Relaxed structures: Fm-3m BaS(100) on R-3m Ba2NF(10-14)

8 cells of BaS(100) on 5 of Ba2NF(10-14), with [011] along [3-2-1-1]; the film is strained by −0.8% and −1.6% in the plane and +0.7% along its normal. The learned potential PET-MAD placed the film on the substrate, for up to three pairs of terminations. DFT then relaxed up to 6 Å on each side of the interface, with the rest of the substrate held and the rest of the film rigid, and the same atoms of each slab alone.

The interface (128 Ba, 40 F, 40 N and 48 S atoms), relaxed in r2SCAN+rVV10:
256
Lattice="3.9768 8.0153 0 -15.9071 8.0153 0 0 0 53.76" pbc="T T F"
Ba 0.005 0.511 7.289
Ba -11.925 8.527 7.289
Ba -7.949 8.527 7.289
Ba -3.972 8.527 7.289
Ba 0.005 8.527 7.289
Ba -7.96 4.147 7.515
Ba -3.983 4.147 7.515
Ba -0.006 4.147 7.515
F -9.929 6.34 7.476
F -5.952 6.34 7.476
F -1.975 6.34 7.476
F 2.002 6.34 7.476
Ba -11.937 12.162 7.515
Ba -7.96 12.162 7.515
F -9.929 14.355 7.476
N -1.984 2.205 7.637
N -13.914 10.22 7.637
N -9.937 10.22 7.637
N -5.961 10.22 7.637
N -1.984 10.22 7.637
F 0.005 0.23 10.084
F -11.925 8.245 10.084
F -7.948 8.245 10.084
F -3.972 8.245 10.084
F 0.005 8.245 10.084
Ba -1.993 2.364 10.179
N -7.954 4.272 10.199
N -3.977 4.272 10.199
N 0 4.272 10.199
Ba -13.923 10.38 10.179
Ba -9.947 10.38 10.179
Ba -5.97 10.38 10.179
Ba -1.993 10.38 10.179
N -11.931 12.288 10.199
N -7.954 12.288 10.199
Ba -9.944 6.12 10.303
Ba -5.967 6.12 10.303
Ba -1.99 6.12 10.303
Ba 1.987 6.12 10.303
Ba -9.944 14.135 10.303
Ba -7.954 4.276 13.002
Ba -3.977 4.276 13.002
Ba 0 4.276 13.002
Ba -11.93 12.292 13.002
Ba -7.954 12.292 13.002
F -1.988 2.158 13.082
N -9.942 6.165 13.082
N -5.965 6.165 13.082
N -1.988 6.165 13.082
N 1.988 6.165 13.082
F -13.919 10.173 13.082
F -9.942 10.173 13.082
F -5.965 10.173 13.082
F -1.988 10.173 13.082
N -9.942 14.181 13.082
Ba 0 0.039 13.163
Ba -11.93 8.054 13.163
Ba -7.954 8.054 13.163
Ba -3.977 8.054 13.163
Ba 0 8.054 13.163
Ba -9.942 6.249 15.825
Ba -5.965 6.249 15.825
Ba -1.988 6.249 15.825
Ba 1.988 6.249 15.825
Ba -9.942 14.265 15.825
N 0 0.123 15.905
F -7.954 4.131 15.905
F -3.977 4.131 15.905
F 0 4.131 15.905
N -11.93 8.138 15.905
N -7.954 8.138 15.905
N -3.977 8.138 15.905
N 0 8.138 15.905
F -11.93 12.146 15.905
F -7.954 12.146 15.905
Ba -1.988 2.012 15.985
Ba -13.919 10.027 15.985
Ba -9.942 10.027 15.985
Ba -5.965 10.027 15.985
Ba -1.988 10.027 15.985
Ba 0 0.207 18.648
Ba -11.93 8.222 18.648
Ba -7.954 8.222 18.648
Ba -3.977 8.222 18.648
Ba 0 8.222 18.648
N -1.988 2.096 18.728
F -9.942 6.104 18.728
F -5.965 6.104 18.728
F -1.988 6.104 18.728
F 1.988 6.104 18.728
N -13.919 10.111 18.728
N -9.942 10.111 18.728
N -5.965 10.111 18.728
N -1.988 10.111 18.728
F -9.942 14.119 18.728
Ba -3.977 3.985 18.808
Ba 0 3.985 18.808
Ba -11.93 12 18.808
Ba -7.954 12 18.808
Ba -3.977 12 18.808
Ba -1.988 2.18 21.47
Ba -13.919 10.195 21.47
Ba -9.942 10.195 21.47
Ba -5.965 10.195 21.47
Ba -1.988 10.195 21.47
F 0 0.061 21.551
N -7.954 4.069 21.551
N -3.977 4.069 21.551
N 0 4.069 21.551
Ba -9.942 5.958 21.631
Ba -5.965 5.958 21.631
Ba -1.988 5.958 21.631
Ba 1.988 5.958 21.631
F -11.93 8.077 21.551
F -7.954 8.077 21.551
F -3.977 8.077 21.551
F 0 8.077 21.551
N -11.93 12.084 21.551
N -7.954 12.084 21.551
Ba -9.942 13.973 21.631
F -1.985 2.021 24.254
Ba -4.075 4.079 24.3
Ba 0.063 4.114 24.298
N -5.985 6.063 24.329
Ba -0.03 7.864 24.334
Ba -11.934 12.13 24.287
Ba -7.931 12.149 24.29
N -9.983 13.958 24.346
Ba -7.954 4.189 24.369
N 2.023 5.983 24.355
F -13.906 10.047 24.444
Ba -11.931 15.967 24.385
N -2.006 5.847 24.481
N -9.955 6.102 24.528
Ba -11.964 7.942 24.5
Ba -7.894 7.957 24.542
F -5.811 10.004 24.498
Ba -3.957 7.807 24.551
F -2.088 9.983 24.593
F -9.912 10.032 24.673
N 0.261 8.3 26.758
N -0.174 0.369 26.934
Ba -1.993 2.129 26.938
F -8.034 12.008 26.891
F -4.267 3.959 27.02
Ba -10.117 13.994 26.996
F -8.16 4.218 27.124
Ba -2.005 5.865 27.103
N -12.287 7.751 27.056
Ba -10.23 6.132 27.189
Ba 2.027 6.438 27.171
Ba -6.105 6.082 27.282
N -3.777 7.754 27.329
N -7.613 8.336 27.251
Ba -13.941 9.821 27.331
Ba -5.531 9.844 27.31
Ba -1.72 9.544 27.444
Ba -9.638 9.832 27.409
F 0.283 4.291 27.676
F -11.713 11.615 27.674
Ba -3.518 7.131 30.211
S -2.464 3.963 30.264
Ba -13.28 7.085 30.347
S -8.402 11.997 30.283
Ba -1.417 0.919 30.375
Ba 0.472 4.939 30.358
S -10.342 8.047 30.435
S -0.536 8.04 30.405
Ba -7.431 8.901 30.367
S -4.423 10.1 30.445
Ba -11.444 11.138 30.406
S -12.411 14.037 30.412
S -6.434 5.945 30.544
S -14.359 10.02 30.521
Ba -9.387 4.984 30.611
Ba -5.38 3.06 30.686
S -1.462 1.011 33.572
Ba -2.424 4.029 33.58
S 0.535 5 33.592
S -13.363 7.007 33.576
S -3.445 7.014 33.606
Ba -10.404 8.046 33.618
Ba -0.465 7.983 33.595
S -7.417 9.019 33.62
Ba -14.376 10.013 33.637
Ba -4.444 9.986 33.641
S -11.398 11.042 33.613
Ba -8.429 12.014 33.578
Ba -12.387 14.041 33.592
S -5.42 3.01 33.688
S -9.411 5.008 33.651
Ba -6.407 6.044 33.681
Ba -1.452 1.002 36.83
Ba -5.429 3.006 36.83
S -2.446 4.008 36.83
Ba -9.406 5.01 36.83
Ba 0.536 5.01 36.83
S -6.423 6.012 36.83
Ba -13.383 7.014 36.83
Ba -3.44 7.014 36.83
S -10.4 8.016 36.83
S -0.458 8.016 36.83
Ba -7.417 9.018 36.83
S -14.377 10.02 36.83
S -4.435 10.02 36.83
Ba -11.394 11.022 36.83
S -8.412 12.024 36.83
S -12.388 14.027 36.83
S -1.452 1.002 40.045
S -5.429 3.006 40.045
Ba -2.446 4.008 40.045
S -9.406 5.01 40.045
S 0.536 5.01 40.045
Ba -6.423 6.012 40.045
S -13.383 7.014 40.045
S -3.44 7.014 40.045
Ba -10.4 8.016 40.045
Ba -0.458 8.016 40.045
S -7.417 9.018 40.045
Ba -14.377 10.02 40.045
Ba -4.435 10.02 40.045
S -11.394 11.022 40.045
Ba -8.412 12.024 40.045
Ba -12.388 14.027 40.045
Ba -1.449 1.005 43.264
Ba -5.426 3.009 43.264
S -2.444 4.012 43.274
Ba -9.402 5.013 43.264
Ba 0.539 5.013 43.264
S -6.421 6.016 43.274
Ba -13.379 7.016 43.264
Ba -3.437 7.016 43.264
S -10.398 8.02 43.274
S -0.456 8.02 43.274
Ba -7.414 9.02 43.264
S -14.374 10.023 43.274
S -4.433 10.023 43.274
Ba -11.391 11.024 43.264
S -8.409 12.027 43.274
S -12.386 14.031 43.274
S -1.449 1.001 46.411
S -5.425 3.005 46.411
Ba -2.443 4.005 46.423
S -9.402 5.009 46.411
S 0.54 5.009 46.411
Ba -6.42 6.009 46.423
S -13.379 7.013 46.411
S -3.437 7.012 46.411
Ba -10.396 8.013 46.423
Ba -0.454 8.013 46.423
S -7.414 9.016 46.411
Ba -14.373 10.017 46.423
Ba -4.431 10.017 46.423
S -11.391 11.02 46.411
Ba -8.408 12.021 46.423
Ba -12.385 14.025 46.423

The strained slab of Fm-3m BaS(100) alone (48 Ba and 48 S atoms), relaxed in r2SCAN+rVV10:
96
Lattice="3.9768 8.0153 0 -15.9071 8.0153 0 0 0 30.24" pbc="T T F"
Ba -1.452 0.994 7.133
Ba -5.43 2.998 7.138
S -2.446 4.001 7.146
Ba -9.405 5.001 7.134
Ba 0.538 5.001 7.136
S -6.423 6.005 7.145
Ba -13.383 7.004 7.134
Ba -3.439 7.004 7.133
S -10.399 8.008 7.144
S -0.456 8.008 7.144
Ba -7.418 9.009 7.133
S -14.377 10.012 7.145
S -4.435 10.012 7.145
Ba -11.394 11.011 7.136
S -8.41 12.016 7.143
S -12.386 14.02 7.145
S -1.457 0.999 10.285
S -5.434 3.003 10.283
Ba -2.451 4.003 10.291
S -9.41 5.007 10.283
S 0.531 5.007 10.286
Ba -6.427 6.008 10.29
S -13.387 7.011 10.285
S -3.445 7.01 10.285
Ba -10.404 8.01 10.291
Ba -0.462 8.01 10.291
S -7.422 9.014 10.285
Ba -14.381 10.014 10.291
Ba -4.44 10.013 10.291
S -11.399 11.018 10.286
Ba -8.415 12.019 10.292
Ba -12.392 14.023 10.291
Ba -1.457 0.997 13.514
Ba -5.434 3.001 13.514
S -2.451 4.003 13.514
Ba -9.41 5.004 13.514
Ba 0.532 5.004 13.514
S -6.428 6.006 13.514
Ba -13.387 7.008 13.514
Ba -3.445 7.008 13.514
S -10.405 8.01 13.514
S -0.463 8.01 13.514
Ba -7.422 9.012 13.514
S -14.381 10.014 13.514
S -4.439 10.014 13.514
Ba -11.399 11.016 13.514
S -8.416 12.018 13.514
S -12.393 14.022 13.514
S -1.457 0.997 16.73
S -5.434 3.001 16.73
Ba -2.451 4.003 16.73
S -9.41 5.004 16.73
S 0.532 5.004 16.73
Ba -6.428 6.006 16.73
S -13.387 7.008 16.73
S -3.445 7.008 16.73
Ba -10.405 8.01 16.73
Ba -0.463 8.01 16.73
S -7.422 9.012 16.73
Ba -14.381 10.014 16.73
Ba -4.439 10.014 16.73
S -11.399 11.016 16.73
Ba -8.416 12.018 16.73
Ba -12.393 14.022 16.73
Ba -1.454 0.999 19.949
Ba -5.43 3.003 19.949
Ba -9.407 5.007 19.949
Ba 0.535 5.007 19.949
Ba -13.384 7.011 19.949
Ba -3.442 7.011 19.949
Ba -7.419 9.014 19.949
Ba -11.396 11.018 19.949
S -2.449 4.006 19.958
S -6.426 6.01 19.958
S -10.402 8.014 19.958
S -0.461 8.014 19.958
S -14.379 10.018 19.958
S -4.437 10.018 19.958
S -8.414 12.021 19.958
S -12.391 14.025 19.958
S -1.453 0.995 23.096
S -5.43 2.999 23.096
Ba -2.448 4 23.107
S -9.407 5.003 23.096
S 0.535 5.003 23.096
Ba -6.424 6.003 23.107
S -13.384 7.007 23.096
S -3.442 7.007 23.096
Ba -10.401 8.007 23.107
Ba -0.459 8.007 23.107
S -7.418 9.011 23.096
Ba -14.378 10.011 23.107
Ba -4.436 10.011 23.107
S -11.395 11.014 23.096
Ba -8.413 12.015 23.107
Ba -12.389 14.019 23.107
